Relaxed structures from a DFT study of the etch step *AlH2 + *H → AlH3(g) (the Al is an adatom, and takes H from the terrace) on Al(111) with 8.2 H per nm² on its terrace

They can include metastable forms and reference structures, such as a clean host or a free molecule. Learned potentials proposed many of the starting structures, and made any amorphous part.

A slab (Al65H11), relaxed in r2SCAN+rVV10 with the first 32 atoms held:
76
Lattice="11.281 0 0 -5.6405 9.7696 0 0 0 22.5" pbc="T T F"
Al 0 1.628 6
Al 2.82 1.628 6
Al 5.641 1.628 6
Al 8.461 1.628 6
Al -1.41 4.071 6
Al 1.41 4.071 6
Al 4.23 4.071 6
Al 7.051 4.071 6
Al -2.82 6.513 6
Al 0 6.513 6
Al 2.82 6.513 6
Al 5.641 6.513 6
Al -4.23 8.956 6
Al -1.41 8.956 6
Al 1.41 8.956 6
Al 4.23 8.956 6
Al 1.41 0.814 8.303
Al 4.23 0.814 8.303
Al 7.051 0.814 8.303
Al 9.871 0.814 8.303
Al 0 3.257 8.303
Al 2.82 3.257 8.303
Al 5.64 3.257 8.303
Al 8.461 3.257 8.303
Al -1.41 5.699 8.303
Al 1.41 5.699 8.303
Al 4.23 5.699 8.303
Al 7.051 5.699 8.303
Al -2.82 8.141 8.303
Al 0 8.141 8.303
Al 2.82 8.141 8.303
Al 5.641 8.141 8.303
Al 5.632 -0.001 10.524
Al 4.206 2.437 10.52
Al 7.045 2.446 10.511
Al 0.004 0.023 10.603
Al 2.874 0.036 10.596
Al 9.886 2.414 10.577
Al -0.009 4.896 10.628
Al 2.826 4.934 10.616
Al 5.64 4.92 10.568
Al -4.203 7.294 10.604
Al 1.481 7.341 10.593
Al 2.86 9.757 10.602
Al 1.421 2.436 10.671
Al -2.814 4.923 10.668
Al -1.422 7.348 10.696
Al 4.226 7.307 10.762
Al 5.596 1.612 12.72
Al -4.224 8.925 12.666
Al 8.354 1.682 12.8
Al 4.17 3.888 12.808
Al 6.955 3.965 12.753
Al 0.156 6.63 12.81
Al 1.292 9.08 12.832
Al 1.414 4.083 12.887
Al 0.026 1.669 13.044
Al -1.455 4.036 12.97
Al 5.82 6.441 13.023
Al 4.259 9.085 12.952
Al 2.762 1.546 13.136
Al -2.703 6.513 13.223
Al -1.478 8.947 13.152
Al 3.012 6.533 13.304
H 5.745 8.221 13.687
H 3.275 8.21 14.041
H 10.396 0.575 14.107
H 1.358 1.626 14.243
H -1.982 5.151 14.209
H 4.606 6.25 14.187
H 7.154 6.413 14.228
H 3.549 0.432 14.289
H -1.995 7.729 14.331
Al 1.075 5.556 15.001
H 2.593 6.305 15.03
H 0.539 5.409 16.484

A slab (Al65H11), relaxed in r2SCAN+rVV10 with the first 32 atoms held:
76
Lattice="11.281 0 0 -5.6405 9.7696 0 0 0 22.5" pbc="T T F"
Al 0 1.628 6
Al 2.82 1.628 6
Al 5.641 1.628 6
Al 8.461 1.628 6
Al -1.41 4.071 6
Al 1.41 4.071 6
Al 4.23 4.071 6
Al 7.051 4.071 6
Al -2.82 6.513 6
Al 0 6.513 6
Al 2.82 6.513 6
Al 5.641 6.513 6
Al -4.23 8.956 6
Al -1.41 8.956 6
Al 1.41 8.956 6
Al 4.23 8.956 6
Al 1.41 0.814 8.303
Al 4.23 0.814 8.303
Al 7.051 0.814 8.303
Al 9.871 0.814 8.303
Al 0 3.257 8.303
Al 2.82 3.257 8.303
Al 5.64 3.257 8.303
Al 8.461 3.257 8.303
Al -1.41 5.699 8.303
Al 1.41 5.699 8.303
Al 4.23 5.699 8.303
Al 7.051 5.699 8.303
Al -2.82 8.141 8.303
Al 0 8.141 8.303
Al 2.82 8.141 8.303
Al 5.641 8.141 8.303
Al 2.863 0.029 10.519
Al 5.652 0.005 10.527
Al 7.06 2.442 10.511
Al 0.018 0.031 10.631
Al -1.375 2.417 10.574
Al 4.216 2.444 10.606
Al -0.007 4.901 10.617
Al 2.85 4.924 10.635
Al 5.645 4.911 10.571
Al -4.194 7.301 10.602
Al 1.491 7.327 10.562
Al 2.879 9.747 10.578
Al 1.442 2.447 10.679
Al -2.805 4.934 10.677
Al -1.415 7.341 10.68
Al 4.242 7.314 10.79
Al -4.156 8.953 12.676
Al 5.618 1.542 12.785
Al 8.388 1.657 12.791
Al 6.944 3.923 12.776
Al 0.178 6.657 12.8
Al 1.384 9.043 12.781
Al 4.199 3.927 12.897
Al 1.351 4.149 12.855
Al -1.475 4.026 12.963
Al 5.877 6.444 13.023
Al -1.422 8.957 13.017
Al 4.311 9.112 13.005
Al 2.824 1.59 13.081
Al 0.071 1.696 13.062
Al -2.652 6.542 13.209
Al 3.048 6.577 13.316
H 5.824 8.213 13.681
H 3.457 8.195 14.149
H 10.546 0.586 14.164
H 1.46 1.628 14.215
H 3.536 2.887 14.153
H -1.931 5.195 14.188
H 4.654 6.199 14.177
H 7.216 6.399 14.223
H -1.939 7.842 14.292
Al 1.1 5.586 15.001
H 2.623 6.322 15.03
H 0.564 5.45 16.486

A slab (Al65H11), relaxed in r2SCAN+rVV10 with the first 32 atoms held:
76
Lattice="11.281 0 0 -5.6405 9.7696 0 0 0 22.5" pbc="T T F"
Al 0 1.628 6
Al 2.82 1.628 6
Al 5.641 1.628 6
Al 8.461 1.628 6
Al -1.41 4.071 6
Al 1.41 4.071 6
Al 4.23 4.071 6
Al 7.051 4.071 6
Al -2.82 6.513 6
Al 0 6.513 6
Al 2.82 6.513 6
Al 5.641 6.513 6
Al -4.23 8.956 6
Al -1.41 8.956 6
Al 1.41 8.956 6
Al 4.23 8.956 6
Al 1.41 0.814 8.303
Al 4.23 0.814 8.303
Al 7.051 0.814 8.303
Al 9.871 0.814 8.303
Al 0 3.257 8.303
Al 2.82 3.257 8.303
Al 5.64 3.257 8.303
Al 8.461 3.257 8.303
Al -1.41 5.699 8.303
Al 1.41 5.699 8.303
Al 4.23 5.699 8.303
Al 7.051 5.699 8.303
Al -2.82 8.141 8.303
Al 0 8.141 8.303
Al 2.82 8.141 8.303
Al 5.641 8.141 8.303
Al 0.026 0.018 10.529
Al 7.044 2.443 10.504
Al 4.184 2.427 10.592
Al -1.409 2.455 10.56
Al -0.019 4.897 10.583
Al 2.818 4.91 10.617
Al 5.628 4.929 10.599
Al -4.218 7.311 10.56
Al 1.456 7.356 10.593
Al -0.021 9.738 10.595
Al 2.843 9.764 10.596
Al 2.86 0.009 10.679
Al 1.422 2.426 10.683
Al -2.823 4.917 10.669
Al 4.191 7.311 10.712
Al -1.428 7.35 10.653
Al 5.721 1.65 12.695
Al 0.121 6.561 12.72
Al -4.328 8.875 12.727
Al 6.974 4.019 12.832
Al 1.296 4.092 12.828
Al 4.253 9.082 12.847
Al 8.471 1.667 12.859
Al 4.185 3.915 12.882
Al -1.485 4.076 12.947
Al 5.644 6.54 12.945
Al 0.004 1.669 12.999
Al 1.351 9.04 12.976
Al -2.696 6.563 13.109
Al 2.763 1.53 13.207
Al 2.942 6.47 13.237
Al -1.392 8.98 13.261
H 7.039 5.639 13.785
H 2.883 8.334 13.82
H 3.464 2.878 14.139
H 1.26 1.559 14.243
H -2.003 5.269 14.156
H 3.553 0.422 14.336
H 4.609 6.528 14.271
H -2.122 7.735 14.31
H 0.133 8.953 14.256
Al 1.037 5.548 14.959
H 2.557 6.304 14.969
H 0.506 5.434 16.447

A slab (Al64H8), relaxed in r2SCAN+rVV10 with the first 32 atoms held:
72
Lattice="11.281 0 0 -5.6405 9.7696 0 0 0 22.5" pbc="T T F"
Al 0 1.628 6
Al 2.82 1.628 6
Al 5.641 1.628 6
Al 8.461 1.628 6
Al -1.41 4.071 6
Al 1.41 4.071 6
Al 4.23 4.071 6
Al 7.051 4.071 6
Al -2.82 6.513 6
Al 0 6.513 6
Al 2.82 6.513 6
Al 5.641 6.513 6
Al -4.23 8.956 6
Al -1.41 8.956 6
Al 1.41 8.956 6
Al 4.23 8.956 6
Al 1.41 0.814 8.303
Al 4.23 0.814 8.303
Al 7.051 0.814 8.303
Al 9.871 0.814 8.303
Al 0 3.257 8.303
Al 2.82 3.257 8.303
Al 5.64 3.257 8.303
Al 8.461 3.257 8.303
Al -1.41 5.699 8.303
Al 1.41 5.699 8.303
Al 4.23 5.699 8.303
Al 7.051 5.699 8.303
Al -2.82 8.141 8.303
Al 0 8.141 8.303
Al 2.82 8.141 8.303
Al 5.641 8.141 8.303
Al 0.014 0.022 10.537
Al 7.047 2.434 10.53
Al 4.196 2.404 10.616
Al -1.404 2.45 10.582
Al -0.009 4.906 10.563
Al 2.846 4.881 10.587
Al 5.633 4.917 10.612
Al -4.21 7.297 10.579
Al -1.423 7.321 10.64
Al 1.443 7.349 10.572
Al -0.016 9.755 10.553
Al 2.844 9.765 10.602
Al 1.428 2.428 10.704
Al -2.822 4.898 10.69
Al 4.213 7.323 10.662
Al -2.794 9.767 10.669
Al -4.353 8.886 12.739
Al 5.753 1.578 12.76
Al 1.329 4.199 12.832
Al 0.127 6.613 12.789
Al 8.51 1.668 12.891
Al 4.2 3.865 12.896
Al 6.966 4.002 12.873
Al 5.595 6.543 12.927
Al 1.399 8.994 12.902
Al 4.253 9.082 12.865
Al 0.046 1.709 13.03
Al -1.451 4.087 12.984
Al 2.878 6.479 12.97
Al -2.745 6.507 13.058
Al -1.407 8.934 13.089
Al 2.78 1.517 13.211
H 7 5.656 13.813
H 2.868 8.231 13.824
H 4.283 6.331 14.123
H 3.476 2.866 14.171
H -1.962 5.299 14.165
H -2.266 7.771 14.184
H 3.625 0.351 14.264
H 1.312 1.625 14.269

A slab (Al65H11), relaxed in r2SCAN+rVV10 with the first 32 atoms held:
76
Lattice="11.281 0 0 -5.6405 9.7696 0 0 0 22.5" pbc="T T F"
Al 0 1.628 6
Al 2.82 1.628 6
Al 5.641 1.628 6
Al 8.461 1.628 6
Al -1.41 4.071 6
Al 1.41 4.071 6
Al 4.23 4.071 6
Al 7.051 4.071 6
Al -2.82 6.513 6
Al 0 6.513 6
Al 2.82 6.513 6
Al 5.641 6.513 6
Al -4.23 8.956 6
Al -1.41 8.956 6
Al 1.41 8.956 6
Al 4.23 8.956 6
Al 1.41 0.814 8.303
Al 4.23 0.814 8.303
Al 7.051 0.814 8.303
Al 9.871 0.814 8.303
Al 0 3.257 8.303
Al 2.82 3.257 8.303
Al 5.64 3.257 8.303
Al 8.461 3.257 8.303
Al -1.41 5.699 8.303
Al 1.41 5.699 8.303
Al 4.23 5.699 8.303
Al 7.051 5.699 8.303
Al -2.82 8.141 8.303
Al 0 8.141 8.303
Al 2.82 8.141 8.303
Al 5.641 8.141 8.303
Al 5.653 0.013 10.517
Al -1.419 7.279 10.533
Al 1.372 7.31 10.529
Al 2.823 0.024 10.593
Al 8.453 0.015 10.578
Al -1.399 2.443 10.599
Al 4.283 2.442 10.617
Al 7.06 2.465 10.552
Al -2.841 4.927 10.634
Al -0.003 4.87 10.636
Al 2.826 4.871 10.556
Al 5.649 4.921 10.635
Al 4.217 7.354 10.594
Al -5.632 9.762 10.612
Al 1.432 2.4 10.69
Al -4.206 7.362 10.702
Al -1.279 8.834 12.683
Al 2.706 6.497 12.779
Al 5.563 6.637 12.849
Al 1.459 8.902 12.85
Al 5.727 1.471 12.88
Al -0.131 1.647 12.932
Al 8.416 1.619 12.892
Al 1.451 3.98 12.939
Al 6.978 4.014 12.887
Al -1.575 4.115 12.878
Al 4.214 4.108 12.861
Al 4.193 8.985 12.913
Al 3.069 1.661 12.988
Al 0.02 6.437 13.003
Al -4.087 9.168 12.967
Al -2.906 6.688 13.225
H 4.196 5.769 13.732
H 6.835 5.766 13.778
H 5.577 3.793 13.982
H 5.101 7.927 13.995
H 2.131 0.749 14.098
H 4.53 1.591 14.132
H 0.649 2.776 14.069
H -3.85 8.057 14.21
H -0.082 6.484 14.806
H -2.571 6.514 15
Al -1.33 5.389 15.153
H -1.22 4.778 16.61

A slab (Al65H11), relaxed in r2SCAN+rVV10 with the first 32 atoms held:
76
Lattice="11.281 0 0 -5.6405 9.7696 0 0 0 22.5" pbc="T T F"
Al 0 1.628 6
Al 2.82 1.628 6
Al 5.641 1.628 6
Al 8.461 1.628 6
Al -1.41 4.071 6
Al 1.41 4.071 6
Al 4.23 4.071 6
Al 7.051 4.071 6
Al -2.82 6.513 6
Al 0 6.513 6
Al 2.82 6.513 6
Al 5.641 6.513 6
Al -4.23 8.956 6
Al -1.41 8.956 6
Al 1.41 8.956 6
Al 4.23 8.956 6
Al 1.41 0.814 8.303
Al 4.23 0.814 8.303
Al 7.051 0.814 8.303
Al 9.871 0.814 8.303
Al 0 3.257 8.303
Al 2.82 3.257 8.303
Al 5.64 3.257 8.303
Al 8.461 3.257 8.303
Al -1.41 5.699 8.303
Al 1.41 5.699 8.303
Al 4.23 5.699 8.303
Al 7.051 5.699 8.303
Al -2.82 8.141 8.303
Al 0 8.141 8.303
Al 2.82 8.141 8.303
Al 5.641 8.141 8.303
Al -1.401 2.469 10.548
Al 1.447 7.304 10.548
Al 4.216 7.333 10.536
Al 5.648 0.018 10.564
Al 8.458 0.014 10.561
Al 1.442 2.427 10.571
Al -2.805 4.908 10.619
Al 0.039 4.899 10.557
Al 2.833 4.872 10.647
Al 5.644 4.855 10.56
Al -1.409 7.324 10.554
Al 4.255 2.453 10.656
Al 7.075 2.455 10.679
Al -4.191 7.346 10.667
Al -5.613 9.747 10.672
Al -2.811 9.757 10.719
Al 5.501 6.477 12.693
Al -0.08 1.73 12.771
Al -1.345 4.129 12.818
Al 1.485 8.828 12.769
Al -1.227 8.937 12.816
Al 5.744 1.626 12.941
Al 8.472 1.582 12.943
Al 7.11 4.216 12.898
Al -0.021 6.491 12.867
Al 2.758 1.611 12.976
Al 4.182 4.04 13.049
Al 1.37 4.052 12.952
Al 2.8 6.525 13.037
Al -2.8 6.572 13.046
Al 4.282 9.002 12.989
Al -4.223 8.951 13.186
H 8.503 3.307 13.733
H 5.822 3.282 13.774
H 4.497 0.731 13.857
H 7.111 1.388 14.083
H 7.634 5.392 14.108
H 2.177 0.489 14.205
H -3.496 7.713 14.222
H 5.582 9.005 14.216
H 2.875 6.425 14.839
H 4.123 4.226 14.855
Al 2.551 4.781 15.174
H 2.128 4.556 16.683

A slab (Al65H11), relaxed in r2SCAN+rVV10 with the first 32 atoms held:
76
Lattice="11.281 0 0 -5.6405 9.7696 0 0 0 22.5" pbc="T T F"
Al 0 1.628 6
Al 2.82 1.628 6
Al 5.641 1.628 6
Al 8.461 1.628 6
Al -1.41 4.071 6
Al 1.41 4.071 6
Al 4.23 4.071 6
Al 7.051 4.071 6
Al -2.82 6.513 6
Al 0 6.513 6
Al 2.82 6.513 6
Al 5.641 6.513 6
Al -4.23 8.956 6
Al -1.41 8.956 6
Al 1.41 8.956 6
Al 4.23 8.956 6
Al 1.41 0.814 8.303
Al 4.23 0.814 8.303
Al 7.051 0.814 8.303
Al 9.871 0.814 8.303
Al 0 3.257 8.303
Al 2.82 3.257 8.303
Al 5.64 3.257 8.303
Al 8.461 3.257 8.303
Al -1.41 5.699 8.303
Al 1.41 5.699 8.303
Al 4.23 5.699 8.303
Al 7.051 5.699 8.303
Al -2.82 8.141 8.303
Al 0 8.141 8.303
Al 2.82 8.141 8.303
Al 5.641 8.141 8.303
Al -1.401 2.461 10.526
Al 0.026 4.904 10.549
Al 0.019 9.765 10.548
Al 1.451 2.429 10.566
Al 4.255 2.459 10.592
Al 2.837 4.873 10.615
Al 5.641 4.868 10.624
Al 8.449 4.875 10.635
Al -1.43 7.323 10.576
Al 1.455 7.3 10.558
Al 4.25 7.305 10.619
Al -5.6 9.738 10.614
Al 2.818 9.752 10.558
Al 7.051 2.431 10.675
Al -2.821 9.737 10.677
Al 7.045 7.304 10.774
Al -0.029 1.702 12.736
Al 8.55 1.567 12.835
Al -1.335 4.1 12.806
Al 1.478 8.908 12.843
Al -1.224 8.969 12.794
Al 5.626 1.625 12.942
Al 1.361 4.026 12.929
Al 7.045 4.01 12.948
Al 5.505 6.396 12.947
Al -0.021 6.504 12.86
Al 4.283 8.988 12.891
Al 2.821 1.539 12.97
Al 4.101 4.027 12.954
Al -2.788 6.475 13.033
Al 2.75 6.543 13.016
Al -4.157 8.925 13.146
H 8.524 3.161 13.75
H 7.176 0.838 13.787
H 6.097 2.931 14.047
H 7.574 5.29 14.026
H 5.615 8.891 14.063
H 2.156 0.453 14.21
H -3.337 7.703 14.174
H 5.6 6.544 14.548
H 4.128 4.185 14.764
H 2.84 6.398 14.813
Al 2.574 4.748 15.143
H 2.155 4.485 16.646
